Relaxed point defects in CuNb4SiSn2 (I4/mcm)

Each is one defect in a periodic cell, named by the atoms that it adds and removes. Nearby atoms may have rearranged, and its site needn't be the most stable one. Unless it was free, the lattice is the bulk crystal's, which may come from another functional.

One interstitial He atom (Cu2HeNb8Si2Sn4), relaxed in r2SCAN with the lattice free:
17
Lattice="0.0011 -0.0011 5.0111 5.3954 -5.3954 -7.5142 5.2969 5.2936 7.5167" pbc="T T T"
Nb 6.189 -3.316 -2.498
Nb 4.558 -3.227 0.005
Sn 6.986 -1.669 0.028
Nb 2.188 -0.85 0.001
Cu 5.115 0.202 1.187
Si 0.033 -0.008 1.257
Sn 3.721 -1.669 2.504
Nb 8.635 -0.873 2.513
Nb 2.195 0.846 2.516
Sn 6.986 1.596 2.504
He 6.462 -1.145 2.554
Cu 5.034 0.283 3.723
Si 0.03 -0.012 3.763
Nb 8.545 0.758 5.016
Sn 3.548 1.769 5.039
Nb 6.169 3.128 5.012
Nb 4.472 3.121 7.527
